Relaxed point defects in GeSe2 (I-42d)

Each is one defect in a periodic cell, named by the atoms that it adds and removes. Nearby atoms may have rearranged, and its site needn't be the most stable one. Unless it was free, the lattice is the bulk crystal's, which may come from another functional.

One Se vacancy (Ge16Se31, charge +2), loosely relaxed in r2SCAN+rVV10:
47
Lattice="-11.5917 0 0 0 -11.5917 0 -5.7959 -5.7959 9.6315" pbc="T T T"
Ge -11.597 -5.87 0.133
Ge -5.758 -5.841 0.059
Se -1.502 -1.482 0.947
Se -4.311 -10.139 1.213
Se -10.124 -4.358 1.184
Se -4.314 -4.347 1.187
Se -7.192 -1.376 1.157
Se -7.198 -7.308 1.253
Se -1.478 -7.244 1.441
Ge -11.605 -2.852 2.235
Ge -5.755 -2.861 2.334
Ge -5.777 -8.756 2.454
Se -10.205 -12.931 3.406
Ge -12.006 -7.928 3.42
Se -9.759 -7.36 3.445
Se -4.324 -12.985 3.542
Se -13.051 -4.231 3.513
Se -7.273 -4.236 3.523
Se -7.17 -10.239 3.695
Se -4.355 -7.37 3.745
Se -12.896 -10.086 3.775
Ge -8.77 -14.375 4.651
Ge -2.888 -14.409 4.746
Ge -3.039 -8.931 4.934
Ge -8.577 -8.834 4.951
Se -10.265 -4.263 5.78
Se -13.032 -7.371 5.899
Se -4.306 -4.345 5.896
Se -7.303 -13.09 5.985
Se -13.079 -13.006 6.027
Se -10.11 -10.147 6.14
Se -4.457 -10.239 6.235
Se -7.227 -7.108 6.156
Ge -14.369 -5.651 7.098
Ge -8.836 -5.538 7.099
Ge -8.698 -11.689 7.279
Ge -14.554 -11.72 7.362
Se -7.118 -15.981 8.28
Se -10.153 -7.097 8.292
Se -12.964 -15.828 8.35
Se -10.131 -13.113 8.486
Se -13.067 -10.262 8.493
Se -7.25 -10.282 8.494
Se -15.982 -13.174 8.598
Se -15.553 -7.109 8.616
Ge -6.22 -6.557 8.616
Ge -11.569 -17.308 9.59

One Se vacancy (Ge16Se31, charge -2), relaxed in r2SCAN+rVV10:
47
Lattice="-11.5917 0 0 0 -11.5917 0 -5.7959 -5.7959 9.6315" pbc="T T T"
Ge -0.058 -5.792 0.046
Ge -11.189 -11.443 0.218
Se -1.348 -1.434 1.074
Se -4.404 -10.138 1.198
Se -7.259 -7.247 1.197
Se -4.373 -4.361 1.213
Se -10.159 -4.328 1.181
Se -7.241 -1.462 1.204
Se -1.397 -7.154 1.367
Ge -11.311 -8.836 2.125
Ge -11.64 -2.88 2.345
Ge -5.846 -8.714 2.422
Ge -5.797 -2.895 2.417
Se -13.021 -10.113 3.449
Se -10.206 -13.051 3.625
Se -4.316 -13.055 3.587
Se -7.389 -10.089 3.57
Se -13.038 -4.341 3.603
Se -7.263 -4.315 3.621
Se -4.396 -7.315 3.655
Se -10.226 -7.192 3.693
Ge -14.423 -8.779 4.735
Ge -8.729 -14.464 4.822
Ge -8.749 -8.563 4.827
Ge -14.476 -2.915 4.816
Se -13.021 -7.246 5.893
Se -7.278 -13.026 6.012
Se -4.322 -10.183 5.994
Se -10.149 -10.128 5.996
Se -10.091 -4.382 6.042
Se -4.322 -4.359 6.01
Se -13.055 -13.05 6.05
Se -7.238 -7.281 6.133
Ge -14.534 -11.638 7.236
Ge -8.704 -11.547 7.213
Ge -14.521 -5.934 7.166
Ge -8.594 -5.729 7.326
Se -16.037 -7.317 8.216
Se -16.014 -13.054 8.439
Se -10.118 -13.012 8.441
Se -13.086 -10.182 8.44
Se -7.24 -10.129 8.41
Se -10.168 -7.192 8.4
Se -13.186 -16.016 8.465
Se -7.191 -15.96 8.582
Ge -11.607 -11.601 9.629
Ge -11.627 -5.786 9.612

One Se vacancy (Ge16Se31, charge +3, atomic moments summing to 0.7 μB), relaxed in r2SCAN+rVV10:
47
Lattice="-11.5917 0 0 0 -11.5917 0 -5.7959 -5.7959 9.6315" pbc="T T T"
Ge -11.582 -5.893 0.14
Ge -5.778 -5.854 0.074
Se -1.522 -1.551 0.88
Se -7.216 -1.356 1.144
Se -4.286 -10.129 1.217
Se -10.125 -4.351 1.179
Se -4.341 -4.345 1.187
Se -7.222 -7.32 1.274
Se -1.506 -7.191 1.488
Ge -11.602 -2.836 2.239
Ge -5.775 -2.852 2.329
Ge -5.775 -8.759 2.462
Se -10.199 -12.9 3.39
Se -9.742 -7.367 3.428
Se -4.339 -12.971 3.524
Ge -12.009 -7.894 3.473
Se -7.27 -4.256 3.52
Se -13.055 -4.228 3.513
Se -4.311 -7.366 3.706
Se -7.122 -10.238 3.753
Se -12.857 -10.081 3.822
Ge -8.789 -2.795 4.62
Ge -2.899 -14.39 4.739
Ge -3.037 -8.933 4.94
Ge -8.584 -8.838 4.953
Se -10.276 -4.242 5.792
Se -13.032 -7.382 5.928
Se -4.32 -4.339 5.887
Se -7.322 -13.129 5.992
Se -13.088 -12.984 6.023
Se -7.236 -7.087 6.124
Se -4.464 -10.25 6.227
Se -10.122 -10.147 6.154
Ge -14.369 -5.644 7.095
Ge -8.846 -5.536 7.104
Ge -8.711 -11.704 7.287
Ge -14.569 -11.716 7.38
Se -7.076 -15.989 8.247
Se -12.919 -15.824 8.295
Se -10.13 -7.098 8.329
Se -10.147 -13.124 8.502
Se -13.066 -10.251 8.493
Se -7.238 -10.302 8.492
Se -15.992 -13.208 8.58
Se -15.527 -7.1 8.635
Ge -6.213 -6.595 8.558
Ge -11.564 -17.287 9.596

One Se vacancy (Ge16Se31, charge +1, atomic moments summing to 0.6 μB), loosely relaxed in r2SCAN+rVV10:
47
Lattice="-11.5917 0 0 0 -11.5917 0 -5.7959 -5.7959 9.6315" pbc="T T T"
Ge -5.726 -5.819 0.042
Ge -0.045 -5.846 0.067
Se -1.516 -1.376 1.133
Se -4.28 -10.144 1.214
Se -7.153 -7.299 1.221
Se -1.45 -7.345 1.238
Se -10.198 -4.337 1.179
Se -4.292 -4.344 1.207
Se -7.175 -1.401 1.187
Ge -11.664 -2.859 2.299
Ge -5.728 -8.733 2.448
Ge -5.752 -2.883 2.369
Se -9.731 -7.403 3.309
Se -10.201 -12.965 3.44
Ge -12.047 -7.855 3.353
Se -7.272 -4.277 3.539
Se -4.345 -13.032 3.624
Se -13.058 -4.278 3.578
Se -7.129 -10.217 3.674
Se -12.948 -10.064 3.677
Se -4.325 -7.336 3.734
Ge -8.755 -14.401 4.671
Ge -2.9 -14.459 4.819
Ge -2.973 -8.873 4.933
Ge -8.588 -8.79 4.863
Se -10.247 -4.287 5.801
Se -13.018 -7.292 5.936
Se -7.295 -13.081 5.981
Se -13.053 -13.029 6.034
Se -10.119 -10.127 6.048
Se -4.319 -4.369 5.982
Se -7.254 -7.149 6.131
Se -4.403 -10.218 6.198
Ge -8.823 -5.584 7.108
Ge -8.704 -11.636 7.217
Ge -14.393 -5.704 7.191
Ge -14.508 -11.688 7.33
Se -10.169 -7.113 8.314
Se -7.171 -16.011 8.354
Se -10.124 -13.069 8.425
Se -7.264 -10.225 8.434
Se -13.02 -15.839 8.453
Se -13.034 -10.232 8.485
Se -15.962 -13.113 8.553
Se -15.606 -7.2 8.592
Ge -6.276 -6.609 8.706
Ge -11.565 -17.311 9.621

One Se vacancy (Ge16Se31, charge -1, atomic moments summing to 0.7 μB), relaxed in r2SCAN+rVV10:
47
Lattice="-11.5917 0 0 0 -11.5917 0 -5.7959 -5.7959 9.6315" pbc="T T T"
Ge -5.796 -5.814 0.019
Ge -0.03 -5.814 0.038
Ge -11.411 -11.31 0.21
Se -1.373 -1.393 1.105
Se -4.387 -10.146 1.201
Se -7.25 -7.251 1.22
Se -4.36 -4.357 1.22
Se -10.158 -4.342 1.194
Se -7.24 -1.464 1.191
Se -1.386 -7.271 1.28
Ge -11.448 -8.98 2.142
Ge -11.617 -2.861 2.343
Ge -5.817 -8.712 2.427
Ge -5.791 -2.884 2.412
Se -13.092 -10.177 3.517
Se -10.202 -7.369 3.545
Se -10.179 -13.037 3.602
Se -4.331 -13.033 3.597
Se -7.292 -10.146 3.598
Se -4.368 -7.277 3.634
Se -13.029 -4.314 3.585
Se -7.249 -4.312 3.613
Ge -8.729 -14.478 4.806
Ge -14.424 -8.708 4.768
Ge -8.72 -8.672 4.805
Ge -2.893 -2.895 4.801
Se -13.013 -7.21 5.95
Se -13.061 -13.036 6.032
Se -7.291 -13.047 6.026
Se -10.147 -10.147 6.021
Se -10.121 -4.433 5.954
Se -4.324 -4.351 5.997
Se -4.3 -10.07 6.072
Se -7.257 -7.288 6.065
Ge -14.505 -11.602 7.239
Ge -8.71 -11.576 7.239
Ge -14.496 -5.84 7.201
Ge -8.649 -5.779 7.261
Se -15.977 -13.039 8.426
Se -7.234 -10.153 8.43
Se -15.987 -7.154 8.425
Se -10.157 -7.22 8.418
Se -13.108 -15.959 8.452
Se -7.279 -15.905 8.474
Se -10.12 -13.038 8.46
Se -13.044 -10.178 8.451
Ge -11.615 -5.789 9.617

One Ge vacancy (Ge15Se32, charge -4), loosely relaxed in r2SCAN+rVV10:
47
Lattice="-11.5917 0 0 0 -11.5917 0 -5.7959 -5.7959 9.6315" pbc="T T T"
Ge -11.601 -5.817 0.054
Se -10.241 -10.135 1.027
Se -1.473 -1.46 1.021
Se -4.324 -10.172 1.207
Se -7.216 -7.279 1.162
Se -4.334 -4.3 1.162
Se -7.209 -1.435 1.192
Se -1.398 -7.218 1.315
Se -10.249 -4.345 1.273
Ge -11.399 -8.757 2.315
Ge -11.843 -2.803 2.278
Ge -5.803 -8.749 2.404
Ge -5.774 -2.873 2.41
Se -10.161 -13.058 3.421
Se -13.01 -10.129 3.511
Se -7.294 -10.119 3.632
Se -4.352 -7.299 3.59
Se -7.248 -4.317 3.558
Se -4.357 -13.092 3.707
Se -12.999 -4.344 3.736
Se -10.185 -7.228 3.751
Ge -8.796 -2.881 4.712
Ge -14.41 -8.721 4.76
Ge -8.67 -8.616 4.88
Ge -14.512 -2.985 4.902
Se -7.298 -13.064 5.921
Se -13.038 -7.187 5.875
Se -10.155 -4.403 5.867
Se -10.115 -10.141 6.05
Se -4.311 -10.145 5.967
Se -13.079 -13.04 6.061
Se -7.246 -7.25 6.147
Se -4.324 -4.368 6.187
Ge -14.519 -11.582 7.243
Ge -8.674 -11.624 7.198
Ge -14.544 -5.993 7.345
Ge -8.605 -5.581 7.3
Se -12.989 -16.009 8.34
Se -10.153 -7.176 8.305
Se -7.212 -10.201 8.394
Se -15.925 -13.046 8.464
Se -10.094 -13.041 8.481
Se -13.082 -10.129 8.472
Se -7.242 -15.971 8.564
Se -15.886 -7.202 8.62
Ge -11.581 -11.576 9.624
Ge -11.554 -5.802 9.577

One Ge vacancy (Ge15Se32, charge -3, atomic moments summing to 0.6 μB), relaxed in r2SCAN+rVV10:
47
Lattice="-11.5917 0 0 0 -11.5917 0 -5.7959 -5.7959 9.6315" pbc="T T T"
Ge -5.806 -5.793 0.038
Ge -11.601 -5.796 0.103
Se -10.529 -10.517 1.019
Se -1.13 -1.058 0.975
Se -4.323 -10.136 1.178
Se -7.23 -7.264 1.245
Se -7.214 -1.44 1.16
Se -1.404 -7.265 1.307
Se -4.364 -4.354 1.252
Se -10.22 -4.299 1.283
Ge -11.536 -8.913 2.32
Ge -11.704 -2.653 2.28
Ge -5.804 -8.772 2.423
Ge -5.777 -2.828 2.424
Se -10.064 -12.995 3.532
Se -4.311 -12.993 3.607
Se -13.109 -10.187 3.605
Se -7.302 -10.208 3.581
Se -10.15 -7.383 3.553
Se -4.396 -7.314 3.647
Se -7.188 -4.291 3.636
Se -13.018 -4.192 3.575
Ge -14.506 -14.475 4.849
Ge -14.448 -8.698 4.838
Ge -8.673 -8.71 4.819
Ge -8.77 -2.914 4.782
Se -12.992 -7.121 5.788
Se -10.187 -4.488 5.785
Se -10.123 -10.171 6.041
Se -7.319 -13.132 6.081
Se -13.064 -13.01 6.073
Se -4.32 -10.118 6.101
Se -7.273 -7.284 6.057
Se -4.288 -4.323 6.097
Ge -8.689 -5.705 7.241
Ge -14.52 -11.597 7.301
Ge -8.689 -11.605 7.264
Ge -14.444 -5.886 7.256
Se -12.946 -15.937 8.347
Se -10.184 -7.249 8.342
Se -7.348 -16.048 8.505
Se -15.963 -13.049 8.501
Se -10.119 -13.037 8.505
Se -7.23 -10.166 8.462
Se -13.08 -10.137 8.509
Se -15.781 -7.159 8.497
Ge -11.556 -5.789 9.568

One interstitial Se atom (Ge16Se33, charge -2), loosely relaxed in r2SCAN+rVV10:
49
Lattice="-11.5917 0 0 0 -11.5917 0 -5.7959 -5.7959 9.6315" pbc="T T T"
Ge -11.609 -11.583 0.033
Ge -5.847 -11.612 0.126
Ge -11.555 -5.723 0.247
Se -9.48 -3.909 0.741
Se -1.614 -7.608 0.848
Se -4.253 -9.961 1.027
Se -7.5 -1.699 0.964
Se -7.241 -7.195 1.078
Se -4.431 -4.389 1.163
Se -10.205 -10.161 1.281
Se -1.228 -1.581 1.27
Ge -11.079 -3.007 2.126
Ge -11.766 -8.686 2.328
Ge -5.728 -8.605 2.261
Ge -6.013 -2.998 2.277
Se -12.478 -4.869 2.656
Se -4.497 -13.08 3.343
Se -7.181 -10.095 3.409
Se -10.206 -7.249 3.492
Se -4.363 -7.167 3.566
Se -13.085 -10.115 3.702
Se -7.231 -4.445 3.698
Se -10.152 -13.147 3.759
Ge -8.708 -8.719 4.618
Ge -3.007 -8.658 4.805
Se -12.874 -3.937 4.79
Ge -3.279 -14.335 4.938
Ge -8.635 -2.96 4.883
Se -10.075 -10.217 5.82
Se -13.4 -12.712 5.876
Se -7.259 -7.351 5.9
Se -7.172 -13.091 6.04
Se -13.175 -7.209 6.008
Se -4.534 -9.946 6.068
Se -10.05 -4.423 6.117
Se -4.633 -4.251 6.156
Ge -8.615 -11.556 7.144
Ge -8.69 -6.001 7.242
Ge -14.577 -5.65 7.17
Ge -14.663 -11.369 7.28
Se -10.167 -13.019 8.216
Se -12.85 -10.075 8.157
Se -16.027 -7.127 8.299
Se -13.078 -15.941 8.441
Se -7.269 -10.167 8.415
Se -7.365 -16.07 8.462
Se -15.947 -12.918 8.458
Se -10.211 -7.305 8.457
Ge -11.591 -11.593 9.458

One interstitial Se atom (Ge16Se33, charge -1, atomic moments summing to 0.6 μB), loosely relaxed in r2SCAN+rVV10:
49
Lattice="-11.5917 0 0 0 -11.5917 0 -5.7959 -5.7959 9.6315" pbc="T T T"
Ge -11.601 -11.565 0.051
Ge -11.536 -5.75 0.17
Se -9.741 -4.046 0.632
Se -1.516 -7.618 0.892
Se -4.393 -10.117 1.075
Se -7.255 -7.207 1.072
Se -4.37 -4.366 1.141
Se -7.308 -1.45 1.104
Se -1.321 -1.523 1.247
Se -10.153 -10.183 1.301
Ge -11.237 -3.019 2.083
Ge -5.822 -8.658 2.289
Ge -5.873 -2.928 2.284
Ge -11.689 -8.723 2.383
Se -12.584 -4.913 2.701
Se -4.386 -13.043 3.396
Se -7.267 -10.116 3.463
Se -4.36 -7.233 3.489
Se -10.148 -13.157 3.632
Se -10.227 -7.235 3.574
Se -7.239 -4.374 3.562
Se -13.068 -10.158 3.698
Ge -8.727 -8.701 4.695
Ge -3.006 -8.693 4.776
Se -12.794 -3.899 4.824
Ge -8.63 -2.924 4.812
Ge -3.224 -14.333 4.983
Se -13.329 -12.734 5.943
Se -10.091 -10.227 5.893
Se -7.238 -7.342 5.948
Se -13.195 -7.181 5.937
Se -7.182 -13.071 5.999
Se -4.506 -9.968 6.08
Se -10.015 -4.408 6.062
Se -4.622 -4.253 6.133
Ge -14.614 -5.695 7.143
Ge -8.622 -11.59 7.173
Ge -8.635 -5.93 7.233
Ge -14.635 -11.377 7.31
Se -10.162 -13.036 8.277
Se -12.893 -10.049 8.271
Se -10.224 -7.3 8.349
Se -16.043 -7.149 8.321
Se -13.139 -15.918 8.418
Se -15.945 -12.957 8.443
Se -7.23 -10.183 8.409
Se -7.377 -16.008 8.534
Ge -11.579 -11.581 9.501
Ge -11.64 -5.801 9.535

One interstitial Ge atom (Ge17Se32, charge +4), relaxed in r2SCAN+rVV10:
49
Lattice="-11.5917 0 0 0 -11.5917 0 -5.7959 -5.7959 9.6315" pbc="T T T"
Ge -2.893 -2.914 0.002
Ge -5.831 -11.559 0.102
Ge -11.515 -5.821 0.118
Se -4.316 -10.132 1.192
Se -7.204 -7.159 1.236
Se -1.465 -7.219 1.206
Se -10.126 -4.253 1.187
Se -7.219 -1.538 1.166
Se -10.209 -10.228 1.26
Se -4.288 -4.432 1.36
Se -1.493 -1.416 1.36
Ge -11.603 -8.666 2.419
Ge -5.798 -8.708 2.395
Ge -5.783 -2.787 2.546
Ge -11.579 -3.028 2.566
Se -7.281 -10.171 3.519
Se -10.181 -13.057 3.649
Se -13.016 -10.111 3.638
Se -4.373 -7.265 3.614
Se -10.125 -7.208 3.552
Se -7.202 -4.333 3.619
Se -4.285 -12.988 3.683
Se -13.1 -4.414 3.688
Ge -8.686 -8.685 4.704
Ge -8.675 -14.486 4.814
Ge -2.922 -8.7 4.821
Ge -14.476 -14.485 4.914
Se -10.191 -10.068 5.945
Se -7.179 -7.296 5.934
Se -7.246 -12.993 5.991
Se -4.351 -10.209 5.982
Se -13.09 -7.249 6.032
Se -10.118 -4.382 5.982
Se -13.001 -13.048 6.074
Se -4.373 -4.305 6.087
Ge -8.805 -11.584 7.068
Ge -8.573 -5.797 7.067
Ge -14.477 -11.598 7.218
Ge -14.517 -5.79 7.227
Se -7.173 -10.095 8.276
Se -10.197 -7.297 8.273
Se -12.936 -15.986 8.361
Se -7.341 -15.942 8.45
Se -16.014 -13.013 8.389
Se -10.045 -13.029 8.442
Se -13.04 -10.121 8.418
Se -15.948 -7.25 8.443
Ge -11.621 -11.645 9.51
Ge -5.788 -5.738 9.53

One interstitial Ge atom (Ge17Se32, charge +2), loosely relaxed in r2SCAN+rVV10:
49
Lattice="-11.5917 0 0 0 -11.5917 0 -5.7959 -5.7959 9.6315" pbc="T T T"
Ge -11.495 -5.746 0.039
Ge -5.885 -0.038 0.032
Ge -2.894 -2.913 0.779
Se -7.425 -7.423 1.136
Se -7.391 -1.502 1.141
Se -4.44 -10.185 1.197
Se -9.967 -9.98 1.155
Se -1.359 -7.193 1.195
Se -9.987 -4.29 1.154
Se -4.764 -4.691 1.403
Se -1.046 -1.107 1.401
Ge -11.511 -8.65 2.395
Ge -5.885 -8.734 2.402
Ge -11.354 -2.858 2.438
Ge -6.03 -2.924 2.439
Se -4.311 -13.108 3.323
Se -13.05 -4.281 3.34
Se -12.999 -10.107 3.538
Se -4.4 -7.276 3.546
Se -7.275 -10.17 3.667
Se -10.106 -7.221 3.655
Se -10.05 -13.034 3.772
Se -7.3 -4.356 3.777
Ge -2.899 -8.691 4.709
Ge -2.882 -2.896 4.687
Ge -8.697 -8.696 4.85
Ge -8.691 -14.498 5.012
Se -13.05 -13.044 5.888
Se -4.352 -10.158 5.877
Se -13.04 -7.228 5.881
Se -4.308 -4.327 5.889
Se -10.18 -10.114 6.06
Se -7.222 -7.289 6.072
Se -7.251 -13.006 6.157
Se -10.134 -4.397 6.164
Ge -14.526 -11.601 7.07
Ge -14.445 -5.784 7.08
Ge -8.774 -11.561 7.278
Ge -8.615 -5.824 7.283
Se -13.005 -15.987 8.341
Se -15.973 -12.98 8.339
Se -13.059 -10.205 8.295
Se -15.914 -7.187 8.294
Se -7.231 -15.894 8.455
Se -10.126 -13.077 8.478
Se -7.233 -10.083 8.463
Se -10.159 -7.306 8.467
Ge -17.145 -17.189 9.51
Ge -11.836 -11.796 9.507

One interstitial Ge atom (Ge17Se32, charge +3, atomic moments summing to 0.7 μB), relaxed in r2SCAN+rVV10:
49
Lattice="-11.5917 0 0 0 -11.5917 0 -5.7959 -5.7959 9.6315" pbc="T T T"
Ge -5.841 -11.564 0.05
Ge -11.516 -5.819 0.07
Ge -2.881 -2.917 0.069
Se -4.334 -10.155 1.184
Se -10.152 -10.108 1.21
Se -7.258 -7.276 1.195
Se -1.451 -7.204 1.203
Se -10.135 -4.251 1.173
Se -7.231 -1.521 1.163
Se -4.423 -4.548 1.421
Se -1.379 -1.263 1.422
Ge -5.815 -8.74 2.398
Ge -11.584 -8.641 2.422
Ge -11.552 -2.948 2.53
Ge -5.819 -2.835 2.514
Se -4.293 -13.011 3.605
Se -7.277 -10.182 3.579
Se -13.003 -10.105 3.616
Se -4.392 -7.29 3.611
Se -10.125 -7.204 3.607
Se -13.079 -4.371 3.613
Se -7.226 -4.351 3.633
Se -10.128 -13.034 3.653
Ge -8.684 -8.688 4.753
Ge -2.915 -8.707 4.807
Ge -8.682 -2.908 4.825
Ge -14.48 -14.482 4.858
Se -13.011 -13.054 6.037
Se -7.24 -13.038 6.011
Se -4.333 -10.201 5.986
Se -10.168 -10.083 6.001
Se -7.198 -7.279 5.982
Se -13.092 -7.239 6.009
Se -10.138 -4.364 6.003
Se -4.362 -4.314 6.035
Ge -8.765 -11.608 7.11
Ge -8.615 -5.782 7.111
Ge -14.47 -11.606 7.212
Ge -14.522 -5.791 7.21
Se -7.098 -10.162 8.221
Se -10.266 -7.24 8.232
Se -13.007 -15.964 8.38
Se -15.947 -13.035 8.419
Se -13.037 -10.142 8.421
Se -15.952 -7.238 8.441
Se -7.32 -15.932 8.452
Se -10.065 -13.035 8.454
Ge -17.337 -17.294 9.563
Ge -11.66 -11.677 9.554

One interstitial Ge atom (Ge17Se32, charge +1, atomic moments summing to 0.6 μB), loosely relaxed in r2SCAN+rVV10:
49
Lattice="-11.5917 0 0 0 -11.5917 0 -5.7959 -5.7959 9.6315" pbc="T T T"
Ge -5.995 -0.062 0.065
Se -9.989 -4.276 1.039
Ge -3.008 -2.891 0.975
Se -9.939 -9.958 1.11
Se -7.385 -7.396 1.105
Se -4.494 -10.182 1.154
Se -1.327 -7.191 1.174
Se -7.48 -1.5 1.158
Se -0.99 -1.093 1.352
Se -4.869 -4.611 1.6
Ge -11.497 -8.668 2.371
Ge -5.885 -8.717 2.401
Ge -11.335 -2.87 2.373
Ge -6.161 -2.812 2.741
Se -3.944 -12.97 3.128
Se -13.002 -4.286 3.325
Se -13.006 -10.135 3.48
Se -4.387 -7.281 3.554
Se -10.105 -7.224 3.638
Se -7.26 -10.151 3.688
Se -7.578 -4.547 3.74
Se -10.089 -13.101 3.809
Ge -14.351 -2.794 4.632
Ge -2.865 -8.707 4.682
Ge -8.721 -8.699 4.859
Ge -8.79 -3.054 5.035
Se -13.018 -7.195 5.82
Se -4.258 -4.243 5.766
Se -4.287 -10.173 5.885
Se -12.941 -13.037 5.972
Se -10.173 -10.162 6.038
Se -7.285 -13.118 6.085
Se -7.277 -7.318 6.137
Se -10.227 -4.412 6.344
Ge -14.456 -5.749 6.995
Ge -14.454 -11.604 7.1
Ge -8.712 -11.593 7.233
Ge -8.67 -5.862 7.368
Se -15.939 -7.17 8.163
Se -13.076 -15.982 8.348
Se -15.936 -13.003 8.309
Se -13.032 -10.179 8.345
Se -7.205 -10.12 8.381
Se -7.244 -15.904 8.47
Se -10.068 -13.035 8.519
Se -10.209 -7.326 8.572
Ge -17.108 -17.19 9.462
Ge -11.739 -11.712 9.576
Ge -17.293 -11.552 9.584

Se in place of one Ge atom (Ge15Se33, charge +2), loosely relaxed in r2SCAN+rVV10:
48
Lattice="-11.5917 0 0 0 -11.5917 0 -5.7959 -5.7959 9.6315" pbc="T T T"
Ge -5.846 -0.024 0.002
Ge -11.576 -5.767 0.073
Ge -5.824 -5.801 0.185
Se -10.156 -10.125 1.089
Se -4.424 -10.154 1.185
Se -10.114 -4.32 1.244
Se -7.27 -1.465 1.216
Se -1.38 -1.307 1.23
Se -7.301 -7.272 1.331
Se -1.439 -7.202 1.261
Se -4.366 -4.309 1.316
Ge -11.619 -8.764 2.345
Ge -11.53 -2.82 2.394
Ge -5.815 -8.725 2.463
Ge -5.827 -2.841 2.478
Se -13.117 -10.241 3.469
Se -13.081 -4.186 3.536
Se -10.1 -12.965 3.613
Se -10.123 -7.414 3.589
Se -4.325 -7.221 3.554
Se -4.399 -12.975 3.719
Se -7.239 -4.343 3.653
Se -7.146 -10.176 3.786
Ge -14.283 -8.555 4.604
Ge -8.86 -3.016 4.742
Ge -14.513 -14.426 4.872
Ge -8.682 -8.764 4.915
Se -12.742 -7.162 5.692
Se -10.394 -4.411 5.832
Se -10.109 -10.31 6.047
Se -7.347 -7.149 6.038
Se -4.266 -4.472 5.958
Se -13.077 -12.928 6.05
Se -4.16 -9.677 6.268
Se -7.417 -13.514 6.399
Ge -14.36 -6.04 6.971
Ge -8.81 -5.59 7.11
Ge -8.758 -11.658 7.438
Ge -14.418 -11.519 7.386
Se -15.814 -7.831 7.844
Se -7.265 -15.479 8
Se -13.248 -16.14 8.433
Se -15.955 -12.973 8.418
Se -7.227 -10.163 8.442
Se -9.999 -7.103 8.491
Se -10.192 -13.073 8.647
Se -12.967 -10.111 8.58
Se -5.78 -5.801 9.494

Se in place of one Ge atom (Ge15Se33, charge +1, atomic moments summing to 0.7 μB), loosely relaxed in r2SCAN+rVV10:
48
Lattice="-11.5917 0 0 0 -11.5917 0 -5.7959 -5.7959 9.6315" pbc="T T T"
Ge -11.597 -5.785 0.022
Ge -5.808 -0.012 0.008
Ge -5.802 -5.785 0.054
Se -4.363 -10.163 1.209
Se -10.136 -10.122 1.212
Se -7.246 -7.263 1.215
Se -1.443 -7.26 1.206
Se -10.147 -4.332 1.215
Se -7.249 -1.459 1.203
Se -1.459 -1.395 1.208
Se -4.366 -4.337 1.261
Ge -11.607 -8.689 2.428
Ge -5.797 -8.709 2.406
Ge -11.564 -2.875 2.421
Ge -5.807 -2.874 2.437
Se -13.085 -4.286 3.541
Se -10.168 -13.003 3.637
Se -4.341 -13.018 3.623
Se -13.029 -10.189 3.587
Se -7.262 -10.138 3.612
Se -10.105 -7.271 3.568
Se -4.33 -7.285 3.607
Se -7.264 -4.301 3.639
Ge -8.735 -14.476 4.834
Ge -2.931 -14.478 4.835
Ge -14.423 -8.691 4.782
Ge -8.681 -8.69 4.839
Se -12.923 -7.221 5.864
Se -13.069 -13.04 6.029
Se -10.129 -10.152 6.014
Se -7.261 -7.188 6.01
Se -4.314 -4.439 5.983
Se -10.208 -4.332 5.991
Se -7.281 -13.126 6.14
Se -4.292 -10.042 6.11
Ge -14.417 -5.902 7.128
Ge -8.747 -5.761 7.19
Ge -14.481 -11.591 7.265
Ge -8.692 -11.576 7.255
Se -15.843 -7.472 8.17
Se -13.101 -16.014 8.428
Se -7.322 -15.822 8.365
Se -15.954 -13.029 8.444
Se -7.226 -10.129 8.443
Se -10.133 -12.997 8.475
Se -13.051 -10.155 8.474
Se -10.094 -7.217 8.469
Se -5.789 -5.787 9.544

Ge in place of one Se atom (Ge17Se31, charge -2), relaxed in r2SCAN+rVV10:
48
Lattice="-11.5917 0 0 0 -11.5917 0 -5.7959 -5.7959 9.6315" pbc="T T T"
Ge -0.171 -6.097 0.159
Ge -9.874 -9.518 0.822
Se -4.375 -10.139 1.098
Se -7.201 -7.151 1.084
Se -10.196 -4.487 1.053
Se -1.33 -1.397 1.058
Se -7.184 -1.447 1.278
Se -4.228 -4.364 1.387
Se -1.667 -7.064 1.674
Ge -5.843 -8.696 2.297
Ge -11.579 -2.923 2.263
Ge -11.66 -8.691 2.397
Ge -5.699 -2.868 2.479
Se -7.355 -10.12 3.443
Se -10.131 -13.092 3.493
Se -13.054 -10.2 3.628
Se -4.422 -7.36 3.629
Se -7.224 -4.329 3.585
Se -13.017 -4.209 3.621
Se -4.343 -12.964 3.711
Se -10.273 -7.238 3.788
Ge -2.97 -8.845 4.838
Ge -8.699 -8.667 4.767
Ge -8.715 -2.923 4.77
Ge -14.381 -14.318 4.93
Se -7.268 -13.05 5.929
Se -10.091 -10.192 5.935
Se -13.085 -7.272 5.87
Se -4.248 -4.349 5.919
Se -10.143 -4.366 5.987
Se -7.254 -7.324 6.06
Se -4.33 -10.172 6.154
Se -13.089 -12.947 6.257
Ge -14.502 -5.885 7.138
Ge -8.685 -11.624 7.184
Ge -8.705 -5.832 7.229
Ge -14.544 -11.505 7.787
Se -13.026 -16.027 8.328
Se -7.279 -15.923 8.317
Se -12.652 -9.906 8.294
Se -10.217 -7.314 8.342
Se -16.005 -7.244 8.314
Se -7.115 -10.337 8.397
Se -10.079 -12.989 8.495
Se -16.47 -13.703 8.689
Ge -17.226 -17.19 9.596
Ge -11.49 -11.41 9.617
Ge -11.598 -5.855 9.584
